Relaxed structures: NiAs on GaP(001)

The contact is strained to fit the semiconductor's face, in one or more orientations, and the learned potential PET-MAD chose the terminations. DFT then relaxed each cell, with the semiconductor's middle held.

A periodic cell with two interfaces (As40Ga49Ni45P53), relaxed in r2SCAN:
187
Lattice="7.7075 0 0 0 11.5612 0 3.8619 -5.3743 37.0417" pbc="T T T"
P 3.854 1.927 0.681
P 7.707 1.927 0.681
P 3.854 5.781 0.681
P 7.707 5.781 0.681
P 3.854 9.634 0.681
P 7.707 9.634 0.681
Ga 1.927 1.927 2.044
Ga 5.781 1.927 2.044
Ga 1.927 5.781 2.044
Ga 5.781 5.781 2.044
Ga 1.927 9.634 2.044
Ga 5.781 9.634 2.044
P 1.927 0 3.406
P 5.781 0 3.406
P 1.927 3.854 3.406
P 5.781 3.854 3.406
P 1.927 7.707 3.406
P 5.781 7.707 3.406
Ga 3.854 0 4.769
Ga 7.707 0 4.769
Ga 3.854 3.854 4.769
Ga 7.707 3.854 4.769
Ga 3.854 7.707 4.769
Ga 7.707 7.707 4.769
P 3.838 1.928 6.126
P 7.727 1.928 6.128
P 3.845 5.787 6.135
P 7.714 5.785 6.14
P 3.832 9.628 6.145
P 7.724 9.629 6.148
Ga 5.782 1.891 7.447
Ga 1.93 1.949 7.526
Ga 1.929 5.807 7.521
Ga 5.776 5.796 7.487
Ga 5.776 9.654 7.478
Ga 1.926 9.599 7.567
P 5.774 3.815 8.777
P 5.776 7.739 8.833
P 1.929 0.012 8.867
P 5.772 0.007 8.852
P 1.94 3.904 8.909
P 1.922 7.653 8.999
Ga 3.851 -0.018 10.231
Ga 7.701 -0.01 10.21
Ga 3.916 3.833 10.221
Ga 7.655 3.822 10.179
Ga 3.926 7.741 10.309
Ga 7.622 7.738 10.314
P 4.643 5.743 11.538
P 3.849 1.908 11.636
P 7.705 1.936 11.569
P 6.916 5.736 11.565
P 3.852 9.678 11.643
P 7.697 9.687 11.643
Ni 1.888 2.133 12.575
Ni 5.81 2.067 12.58
Ni 1.925 9.657 12.848
Ni 5.767 9.661 12.845
Ni 7.659 3.945 12.87
Ni 3.914 4.066 12.867
As 1.916 0.237 13.862
As 5.773 0.195 13.887
As 7.653 6.132 13.914
As 3.849 6.156 14.004
Ni 3.84 1.858 14.088
As 1.939 3.685 14.223
Ni 1.861 7.577 14.216
As 3.823 9.105 14.228
As 7.702 9.159 14.229
As 5.775 3.535 14.297
Ni 5.774 7.664 14.278
Ni 3.84 -0.31 15.282
Ni 7.712 -0.182 15.303
Ni 5.764 5.581 15.484
Ni 2.075 5.629 15.659
As 3.849 1.848 16.479
As 7.723 1.851 16.47
Ni 1.882 3.391 16.588
As 5.791 7.693 16.638
As 1.934 7.764 16.589
Ni 3.87 -2.295 16.747
Ni 7.712 -2.291 16.708
Ni 5.868 3.408 16.657
As 5.779 -0.764 16.816
As 1.936 -0.746 16.814
As 3.916 4.93 16.945
As 7.73 5.042 16.891
Ni 1.924 1.388 17.985
Ni 5.769 1.357 17.958
Ni 3.847 7.155 18.056
Ni 7.722 7.198 18.094
As 5.809 3.502 19.093
As 9.634 3.557 19.053
As 3.857 -2.285 19.16
As 7.718 -2.24 19.154
Ni 9.645 -0.743 19.238
Ni 5.788 -0.739 19.257
Ni 3.905 5.049 19.334
Ni 7.69 5.059 19.302
As 7.711 0.841 19.398
As 3.857 0.781 19.483
As 5.787 6.596 19.492
As 9.647 6.588 19.499
Ni 3.85 2.91 20.513
Ni 7.732 2.948 20.532
Ni 5.796 -2.811 20.628
Ni 9.628 -2.798 20.641
As 5.784 -0.595 21.66
As 9.641 -0.585 21.653
As 7.711 5.078 21.748
As 3.855 5.051 21.751
Ni 7.705 0.944 21.917
Ni 5.766 6.604 21.91
Ni 9.662 6.598 21.901
Ni 3.862 0.982 22.036
As 5.791 2.485 22.013
As 9.64 2.495 22.008
As 3.859 8.128 22.045
As 7.714 8.119 22.078
Ni 3.855 -1.277 22.958
Ni 7.718 -1.267 22.989
Ni 5.799 4.558 23.304
Ni 9.607 4.566 23.317
As 7.714 0.905 24.346
As 5.781 6.718 24.34
As 9.644 6.737 24.324
As 5.791 -1.733 24.431
As 9.64 -1.734 24.432
Ni 5.755 2.35 24.39
Ni 9.666 2.35 24.382
Ni 3.869 -3.224 24.474
Ni 7.711 -3.227 24.537
As 3.858 0.832 24.494
As 7.711 3.76 24.75
As 3.855 3.811 24.751
Ni 7.719 6.108 25.441
Ni 3.853 6.271 25.629
Ni 5.914 0.164 25.738
Ni 9.514 0.166 25.74
Ga 3.861 -0.73 26.734
P 3.862 -3.215 26.781
P 7.714 -2.907 26.76
P 7.714 -0.554 26.83
P 3.863 4.536 26.925
P 7.714 4.536 26.924
Ga 5.802 -3.405 28.121
Ga 9.627 -3.406 28.119
Ga 5.779 0.349 28.156
Ga 9.649 0.349 28.155
Ga 5.795 4.257 28.194
Ga 9.636 4.254 28.191
P 5.797 2.299 29.504
P 9.635 2.299 29.505
P 5.799 6.221 29.518
P 9.631 6.22 29.517
P 5.783 -1.531 29.591
P 9.648 -1.532 29.59
Ga 3.862 -1.524 30.935
Ga 7.716 -1.522 30.928
Ga 3.862 2.319 30.89
Ga 7.716 2.323 30.899
Ga 3.861 6.206 30.885
Ga 7.716 6.198 30.899
P 3.862 -3.447 32.273
P 7.716 -3.447 32.273
P 3.862 0.406 32.273
P 7.716 0.406 32.273
P 3.862 4.26 32.273
P 7.716 4.26 32.273
Ga 5.789 -3.447 33.636
Ga 9.643 -3.447 33.636
Ga 5.789 0.406 33.636
Ga 9.643 0.406 33.636
Ga 5.789 4.26 33.636
Ga 9.643 4.26 33.636
P 5.789 -1.521 34.998
P 9.643 -1.521 34.998
P 5.789 2.333 34.998
P 9.643 2.333 34.998
P 5.789 6.187 34.998
P 9.643 6.187 34.998
Ga 3.862 -1.521 36.36
Ga 7.716 -1.521 36.36
Ga 3.862 2.333 36.36
Ga 7.716 2.333 36.36
Ga 3.862 6.187 36.36
Ga 7.716 6.187 36.36

A periodic cell with two interfaces (As45Ga48Ni50P48), relaxed in r2SCAN:
191
Lattice="3.8537 7.7075 0 -7.7075 7.7075 0 -3.5869 3.1367 36.9217" pbc="T T T"
P 0 1.927 0.681
P -3.854 5.781 0.681
P 0 5.781 0.681
P -3.854 9.634 0.681
P 0 9.634 0.681
P -3.854 13.488 0.681
Ga -1.927 1.927 2.044
Ga -5.781 5.781 2.044
Ga -1.927 5.781 2.044
Ga 1.927 5.781 2.044
Ga -5.781 9.634 2.044
Ga -1.927 9.634 2.044
P -1.927 3.854 3.406
P -5.781 7.707 3.406
P -1.927 7.707 3.406
P 1.927 7.707 3.406
P -5.781 11.561 3.406
P -1.927 11.561 3.406
Ga -3.854 3.854 4.769
Ga 0 3.854 4.769
Ga -7.707 7.707 4.769
Ga -3.854 7.707 4.769
Ga 0 7.707 4.769
Ga -3.854 11.561 4.769
P -0.073 1.93 6.119
P -3.907 5.774 6.123
P -3.843 9.632 6.135
P 0.063 9.631 6.132
P -3.795 13.495 6.111
P -0.006 5.784 6.166
Ga -5.851 9.636 7.405
Ga -2.018 5.747 7.486
Ga -1.852 9.625 7.455
Ga -5.691 13.541 7.455
Ga -1.928 1.92 7.627
Ga -5.784 5.771 7.58
P -5.79 11.57 8.712
P -1.917 7.7 8.795
P -5.807 7.784 8.869
P -1.93 11.49 8.912
P -2.056 3.885 8.989
P 2.052 7.665 8.981
Ga 0.006 4.549 9.92
Ga 0.036 7.016 10.079
Ga -3.843 8.367 10.056
Ga -3.946 10.972 10.082
Ga -7.559 7.714 10.498
Ga -0.148 11.555 10.518
As -4.097 6.38 11.679
As 1.795 9.404 11.719
As -3.728 12.914 11.692
As -1.289 8.515 11.775
As -6.863 11.233 11.962
Ni -6.361 7.004 12.664
Ni -3.461 8.488 12.692
Ni -7.649 9.172 12.708
Ni -0.08 10.314 12.701
Ni -4.546 10.839 12.736
Ni 0.568 7.647 12.817
Ni -1.58 12.409 12.776
Ni -2.053 6.393 12.934
Ni -1.331 3.648 13.023
Ni -5.684 13.082 12.976
As -5.523 8.91 13.734
As -2.402 10.44 13.737
As -3.297 4.557 13.825
As -0.11 5.562 13.79
As -4.867 15.084 13.777
As -5.996 5.896 14.798
As -2.888 7.465 14.825
As 0.234 8.921 14.798
As -8.203 10.319 14.89
As -5.038 11.851 14.864
Ni -2.622 3.152 15.827
Ni -0.775 6.954 15.814
Ni -4.972 7.769 15.844
Ni -3.84 5.478 15.928
Ni -1.887 9.322 15.864
Ni -6.105 10.025 15.886
Ni -2.938 11.652 15.92
Ni -7.232 12.342 15.894
Ni -4.283 13.879 15.875
Ni -5.38 16.197 15.927
As -6.386 14.321 16.949
As -1.684 5.049 16.951
As -7.083 8.097 16.956
As -3.99 9.693 16.975
As -0.858 11.195 16.959
As -2.061 1.976 17.943
As -4.403 6.623 17.945
As -1.337 8.151 17.917
As -6.696 11.215 17.949
As -3.618 12.771 17.944
Ni -1.119 3.918 19.016
Ni -2.271 6.199 19.012
Ni -6.51 7.019 19.015
Ni 0.78 7.76 19.018
Ni -0.328 10.064 19.036
Ni -4.576 10.824 19.02
Ni -1.51 12.364 19.006
Ni -5.732 13.175 18.996
Ni -3.453 8.496 19.063
Ni -7.634 9.331 19.058
As -3.247 4.274 20.117
As -0.144 5.85 20.111
As -2.432 10.398 20.086
As -4.822 15.14 20.073
As -5.546 8.924 20.182
As -5.94 5.943 21.032
As -5.17 11.906 21.032
As -2.789 7.262 21.094
As 0.228 8.928 21.147
As -8.315 10.579 21.103
Ni -2.956 11.674 22.009
Ni -4.289 13.877 22.01
Ni -3.907 5.386 22.138
Ni -7.21 12.456 22.148
Ni -2.125 9.258 22.198
Ni -5.15 16.286 22.169
Ni -2.713 3.099 22.288
Ni -0.681 7.04 22.26
Ni -4.767 7.851 22.277
Ni -6.336 9.996 22.279
As -1.71 5.081 23.154
As -6.92 7.856 23.216
As -4.186 9.991 23.229
As -0.994 11.225 23.316
As -6.259 14.324 23.303
As -3.637 12.781 24.074
As -1.335 8.364 24.229
As -9.727 9.46 24.237
As -4.315 6.442 24.286
As -6.794 11.421 24.298
Ni -3.511 8.48 24.775
Ni -7.548 9.366 24.78
Ni -9.077 11.581 25.139
Ni -2.033 6.275 25.155
Ni -0.001 10.332 25.296
Ni -7.205 15.216 25.298
Ni -7.185 6.887 25.47
Ni -3.863 10.956 25.477
Ni -1.588 12.49 25.466
Ni -5.638 13.041 25.509
P -3.329 4.601 26.275
P -7.765 13.239 26.252
P -3.592 12.776 26.713
P -7.426 8.598 26.78
P -3.605 9.241 26.779
P 0.262 8.921 26.944
Ga -1.669 5.059 28.018
Ga -1.574 12.723 28.006
Ga -5.594 12.813 28.015
Ga -5.515 8.916 28.055
Ga -1.726 8.94 28.128
Ga -5.454 16.602 28.125
P -5.481 6.957 29.385
P -1.716 6.971 29.423
P -9.316 10.859 29.426
P -5.549 10.872 29.389
P -1.636 10.868 29.455
P -5.544 14.674 29.454
Ga -3.607 6.979 30.808
Ga -7.423 10.855 30.809
Ga -3.604 10.869 30.774
Ga 0.301 10.853 30.793
Ga -7.479 14.689 30.793
Ga -3.571 14.672 30.772
P -3.587 5.064 32.153
P -7.441 8.917 32.153
P -3.587 8.917 32.153
P -7.441 12.771 32.153
P -3.587 12.771 32.153
P -7.441 16.625 32.153
Ga -5.514 8.917 33.516
Ga -1.66 8.917 33.516
Ga -9.367 12.771 33.516
Ga -5.514 12.771 33.516
Ga -1.66 12.771 33.516
Ga -5.514 16.625 33.516
P -5.514 6.99 34.878
P -1.66 6.99 34.878
P -9.367 10.844 34.878
P -5.514 10.844 34.878
P -1.66 10.844 34.878
P -5.514 14.698 34.878
Ga -3.587 6.99 36.24
Ga -7.441 10.844 36.24
Ga -3.587 10.844 36.24
Ga 0.267 10.844 36.24
Ga -7.441 14.698 36.24
Ga -3.587 14.698 36.24
